Relaxed crystal structures

CuMo2O7 (P2/c), relaxed in HSE06:
{"group": "P2/c", "cell": {"a": 11.31, "b": 7.932, "c": 10.651, "beta": 92.24}, "sites": [["Cu", "2e", 0, 0.0516, 0.25], ["Cu", "4g", 0.3677, 0.4378, 0.9286], ["Mo", "4g", 0.0148, 0.2951, 0.5316], ["Mo", "4g", 0.3277, 0.2558, 0.6375], ["Mo", "4g", 0.3485, 0.207, 0.2095], ["O", "2f", 0.5, 0.118, 0.25], ["O", "4g", 0.003, 0.224, 0.1212], ["O", "4g", 0.0221, 0.1257, 0.8756], ["O", "4g", 0.0857, 0.452, 0.9356], ["O", "4g", 0.174, 0.3123, 0.5959], ["O", "4g", 0.2288, 0.0991, 0.2577], ["O", "4g", 0.3254, 0.2829, 0.0567], ["O", "4g", 0.3552, 0.3873, 0.3039], ["O", "4g", 0.3558, 0.2681, 0.7985], ["O", "4g", 0.3602, 0.0579, 0.5887], ["O", "4g", 0.4174, 0.3979, 0.5577]]}

Dy2MoO6 (C2/c), relaxed in HSE06:
{"group": "C2/c", "cell": {"a": 16.356, "b": 11.037, "c": 5.346, "beta": 108.52}, "sites": [["Dy", "4e", 0, 0.1071, 0.25], ["Dy", "4e", 0, 0.6362, 0.25], ["Dy", "8f", 0.1679, 0.1163, 0.8773], ["Mo", "8f", 0.1541, 0.3593, 0.4406], ["O", "8f", 0.0722, 0.2355, 0.584], ["O", "8f", 0.08, 0.4676, 0.4849], ["O", "8f", 0.0917, 0.0184, 0.0781], ["O", "8f", 0.1062, 0.2803, 0.1365], ["O", "8f", 0.2269, 0.2976, 0.7418], ["O", "8f", 0.2349, 0.4459, 0.3652]]}

Ba4Mo3O10 (I4/mmm), relaxed in HSE06:
{"group": "I4/mmm", "cell": {"a": 4.05, "c": 29.565}, "sites": [["Ba", "4e", 0, 0, 0.2978], ["Ba", "4e", 0, 0, 0.432], ["Mo", "2a", 0, 0, 0], ["Mo", "4e", 0, 0, 0.1379], ["O", "4c", 0, 0.5, 0], ["O", "4e", 0, 0, 0.0684], ["O", "4e", 0, 0, 0.206], ["O", "8g", 0, 0.5, 0.1377]]}

Ba4Mo3O10 (P21), relaxed in HSE06:
{"group": "P2_1", "cell": {"a": 5.9, "b": 13.209, "c": 7.281, "beta": 113.51}, "sites": [["Ba", "2a", 0.0102, 0, 0.0172], ["Ba", "2a", 0.213, 0.2607, 0.4244], ["Ba", "2a", 0.2836, 0.536, 0.578], ["Ba", "2a", 0.4858, 0.7952, 0.9738], ["Mo", "2a", 0.1225, 0.7483, 0.2497], ["Mo", "2a", 0.2466, 0.8969, 0.4952], ["Mo", "2a", 0.3781, 0.0521, 0.7509], ["O", "2a", 0.0409, 0.2589, 0.0289], ["O", "2a", 0.1015, 0.3579, 0.7178], ["O", "2a", 0.1193, 0.1467, 0.7463], ["O", "2a", 0.1362, 0.9339, 0.7258], ["O", "2a", 0.222, 0.0525, 0.4317], ["O", "2a", 0.2632, 0.7425, 0.5675], ["O", "2a", 0.354, 0.8652, 0.2594], ["O", "2a", 0.3727, 0.6588, 0.2609], ["O", "2a", 0.4074, 0.4404, 0.2902], ["O", "2a", 0.4594, 0.549, 0.9685]]}

Ba4Mo3O10 (Cmce), no spin, relaxed in HSE06:
{"group": "Cmce", "cell": {"a": 5.833, "b": 13.387, "c": 13.257}, "sites": [["Ba", "8f", 0, 0.2448, 0.0974], ["Ba", "8f", 0, 0.54, 0.1358], ["Mo", "4a", 0, 0, 0], ["Mo", "8f", 0, 0.8771, 0.1519], ["O", "8e", 0.25, 0.3722, 0.25], ["O", "8f", 0, 0.0318, 0.1588], ["O", "16g", 0.2624, 0.3949, 0.0365], ["O", "8f", 0, 0.74, 0.1248]]}

LuMoO4 (C2/c), relaxed in HSE06:
{"group": "C2/c", "cell": {"a": 6.878, "b": 10.87, "c": 5.008, "beta": 131.18}, "sites": [["Lu", "4e", 0, 0.1318, 0.25], ["Mo", "4e", 0, 0.6007, 0.25], ["O", "8f", 0.1484, 0.294, 0.6424], ["O", "8f", 0.2452, 0.4661, 0.2091]]}

LuMoO4 (P-1), relaxed in HSE06:
{"group": "P-1", "cell": {"a": 5.095, "b": 5.527, "c": 5.58, "alpha": 80.53, "beta": 101.48, "gamma": 93.36}, "sites": [["Lu", "2i", 0.4635, 0.6987, 0.198], ["Mo", "2i", -0.0308, 0.1745, 0.3134], ["O", "2i", 0.199, 0.8653, 0.4146], ["O", "2i", 0.7607, 0.9954, 0.0884], ["O", "2i", 0.2735, 0.3529, 0.3949], ["O", "2i", 0.752, 0.4448, 0.1365]]}

ScMoO4 (P-1), no spin, relaxed in HSE06:
{"group": "P-1", "cell": {"a": 4.815, "b": 5.58, "c": 5.104, "alpha": 88.29, "beta": 94.8, "gamma": 91.16}, "sites": [["Sc", "2i", 0.5117, 0.661, 0.2305], ["Mo", "2i", -0.0174, 0.1371, 0.2853], ["O", "2i", 0.244, 0.8699, 0.4269], ["O", "2i", 0.7993, 0.8922, 0.0801], ["O", "2i", 0.249, 0.3556, 0.3904], ["O", "2i", 0.7271, 0.3712, 0.1095]]}

La6MoO12 (R-3), relaxed in HSE06:
{"group": "R-3", "cell": {"a": 10.263, "c": 9.916}, "sites": [["La", "18f", 0.0478, 0.2562, 0.6481], ["Mo", "3a", 0, 0, 0], ["O", "18f", 0.0374, 0.228, 0.4049], ["O", "18f", 0.0392, 0.1742, 0.8944]]}

Dy6MoO12 (R-3), relaxed in HSE06:
{"group": "R-3", "cell": {"a": 9.731, "c": 9.311}, "sites": [["Dy", "18f", 0.0424, 0.2551, 0.6433], ["Mo", "3a", 0, 0, 0], ["O", "18f", 0.0329, 0.2236, 0.4008], ["O", "18f", 0.037, 0.1815, 0.8885]]}
